Relaxed point defects in HfTa7Mg4N12 (P-31m)

Each is one defect in a periodic cell, named by the atoms that it adds and removes. Nearby atoms may have rearranged, and its site needn't be the most stable one. Unless it was free, the lattice is the bulk crystal's, which may come from another functional.

One N vacancy (Hf4Mg16N47Ta28), relaxed in r2SCAN:
95
Lattice="-10.4658 0 0 5.2329 -9.0636 0 0 0 10.4697" pbc="T T T"
Mg -5.23 -6.041 0
Mg 0.002 -6.042 0.001
Hf -7.846 -4.532 0
Hf -2.613 -4.532 0
Mg -5.231 -3.022 0.001
Mg 0.003 -3.022 0
Hf -5.224 0 0.01
N -4.359 -7.559 1.307
N 0.875 -7.552 1.305
N -6.975 -6.043 1.304
N -1.745 -6.044 1.306
N -4.361 -4.535 1.306
N 0.872 -4.529 1.306
N -6.978 -3.02 1.306
N -1.743 -3.021 1.304
N -9.592 -1.504 1.307
N -4.358 -1.512 1.305
N -6.977 0 1.309
N -1.737 0 1.304
Ta -0.889 -7.526 2.64
Ta 4.345 -7.526 2.636
Ta -3.5 -6.068 2.641
Ta 1.729 -6.065 2.637
Ta -6.076 -4.532 2.639
Ta -0.843 -4.532 2.639
Ta -8.733 -2.996 2.641
Ta -3.503 -2.999 2.637
Ta -6.122 -1.537 2.64
Ta -0.888 -1.538 2.636
Ta -8.69 0 2.643
Ta -3.471 0 2.638
N -4.369 -7.567 3.997
N 0.859 -7.571 3.989
N -1.756 -6.019 3.99
N 3.472 -6.018 3.988
N -4.335 -4.531 3.99
N 0.898 -4.532 3.99
N -6.989 -3.045 3.99
N -1.761 -3.045 3.988
N -4.374 -1.493 3.989
N 0.864 -1.497 3.997
N -6.964 0 4.002
N -1.755 0 3.986
Ta -0.089 0 5.132
Mg -2.611 -7.528 5.236
Mg 2.598 -7.536 5.248
Mg -5.236 -6.04 5.236
Mg -0.001 -6.04 5.236
Ta -2.617 -4.53 5.248
Ta 2.616 -4.533 5.248
Mg -5.234 -3.024 5.236
Mg -0.003 -3.023 5.236
Mg -7.844 -1.536 5.236
Mg -2.635 -1.527 5.248
Ta -5.237 0 5.22
N -6.084 -7.569 6.465
N -0.858 -7.583 6.486
N -3.485 -6.021 6.482
N 1.752 -6.02 6.485
N -6.131 -4.525 6.482
N -0.898 -4.538 6.482
N -3.481 -3.044 6.485
N 1.748 -3.043 6.482
N -6.091 -1.48 6.486
N -0.851 -1.495 6.465
N -3.514 0 6.478
Ta -4.352 -7.525 7.826
Ta 0.894 -7.533 7.834
Ta -6.962 -6.066 7.829
Ta -1.738 -6.082 7.83
Ta -4.393 -4.531 7.833
Ta 0.84 -4.533 7.833
Ta -6.971 -2.982 7.83
Ta -1.729 -2.998 7.829
Ta -4.339 -1.53 7.834
Ta 0.881 -1.538 7.826
Ta -1.749 0 7.815
Ta -6.967 0 7.851
N -8.712 0 9.148
N -6.096 -7.553 9.157
N -0.868 -7.557 9.173
N -3.491 -6.047 9.167
N 1.748 -6.042 9.167
N -6.107 -4.528 9.164
N -0.874 -4.536 9.164
N -3.485 -3.022 9.167
N 1.742 -3.017 9.167
N -6.101 -1.507 9.173
N -0.863 -1.511 9.157
N -3.476 0 9.163
Hf -10.452 0 10.449
Mg -2.616 -7.556 10.467
Mg 2.622 -7.556 10.466
Mg -7.849 -1.508 10.467
Mg -2.611 -1.508 10.466
